Relaxed surfaces of Nb4N5 (I4/m)

Miller indices refer to the conventional cell with roughly a = 6.9 Å, c = 4.3 Å. A slab's termination, or an adsorbate's site, needn't be the most stable one. Unless it was free, the lattice is the bulk crystal's, which may come from another functional.

A (310) slab (25 N and 20 Nb atoms), relaxed in r2SCAN:
45
Lattice="4.2798 0 0 2.1399 10.8769 0 0 0 23.6723" pbc="T T F"
N 4.28 0.022 7.303
N 2.14 2.09 7.44
N 4.28 4.287 7.415
N 2.14 6.66 7.426
N 4.28 8.67 7.372
Nb 4.28 6.258 7.54
Nb 4.28 2.312 7.627
Nb 2.14 8.804 7.637
Nb 4.28 10.848 7.712
Nb 4.28 4.432 9.53
Nb 2.14 2.125 9.63
Nb 2.14 6.419 9.633
N 4.28 6.622 9.607
N 2.14 8.683 9.609
N 2.14 0.029 9.685
N 4.28 2.215 9.683
Nb 4.28 8.786 9.668
N 2.14 4.289 9.773
Nb 2.14 8.544 11.739
Nb 2.14 0.055 11.768
N 2.14 2.247 11.847
N 4.28 4.315 11.816
N 2.14 6.526 11.836
N 2.14 10.806 11.825
Nb 4.28 2.12 11.904
Nb 2.14 4.508 11.933
N 4.28 8.737 11.856
N 2.14 8.763 13.9
Nb 4.28 0.051 14.042
N 4.28 2.146 13.988
Nb 4.28 4.266 14.004
Nb 2.14 6.634 14.039
N 4.28 10.838 13.989
N 2.14 4.369 14.064
N 4.28 6.431 14.065
Nb 4.28 8.62 14.143
Nb 4.28 2.205 15.96
Nb 2.14 4.248 16.035
Nb 4.28 10.74 16.045
Nb 4.28 6.794 16.132
N 4.28 0.085 16.233
N 2.14 6.393 16.247
N 4.28 4.383 16.301
N 4.28 8.765 16.258
N 2.14 2.153 16.369

A (100) slab (30 N and 24 Nb atoms), relaxed in r2SCAN:
54
Lattice="6.8792 0 0 0 8.5596 0 0 0 25.0987" pbc="T T F"
N 6.669 2.164 7.481
N 4.733 4.338 7.969
N 4.696 8.513 8.077
Nb 4.811 2.22 8.202
Nb 4.666 6.372 8.313
N 2.757 2.139 8.555
N 2.729 6.42 8.693
Nb 2.798 0.031 9.003
Nb 0.727 2.159 9.026
Nb 2.855 4.248 9.016
N 0.695 0.038 9.407
N 0.729 4.276 9.512
Nb 0.829 6.427 9.569
Nb 5.584 8.552 10.04
N 5.611 2.142 10.081
Nb 5.458 4.268 10.091
N 5.475 6.416 10.163
N 3.494 0.042 10.817
N 3.445 4.253 10.88
Nb 1.459 0.078 11.533
N 1.319 2.132 11.464
N 1.337 6.432 11.478
Nb 1.426 4.189 11.638
N 6.236 0.004 12.164
N 6.25 4.279 12.185
Nb 6.101 6.438 12.241
Nb 6.21 2.131 12.343
Nb 4.109 0.009 12.756
N 4.083 2.136 12.935
Nb 4.217 4.261 12.858
N 4.069 6.421 12.914
Nb 2.013 6.511 13.461
N 2.121 0.008 13.634
Nb 1.98 2.062 13.565
N 2.103 4.268 13.62
N 6.873 6.446 14.218
N 6.824 2.098 14.282
N 4.844 4.283 14.936
Nb 4.861 6.432 15.008
N 4.708 8.557 15.018
Nb 4.735 2.147 15.059
Nb 2.61 4.272 15.529
N 2.71 6.423 15.587
N 2.744 2.101 15.692
Nb 0.642 2.109 16.096
Nb 0.584 6.452 16.082
Nb 2.712 8.541 16.073
N 0.711 4.28 16.406
N 0.683 0.001 16.543
Nb 5.653 4.328 16.786
Nb 5.507 8.48 16.897
N 5.622 2.187 17.021
N 5.586 6.362 17.129
N 3.65 8.536 17.617
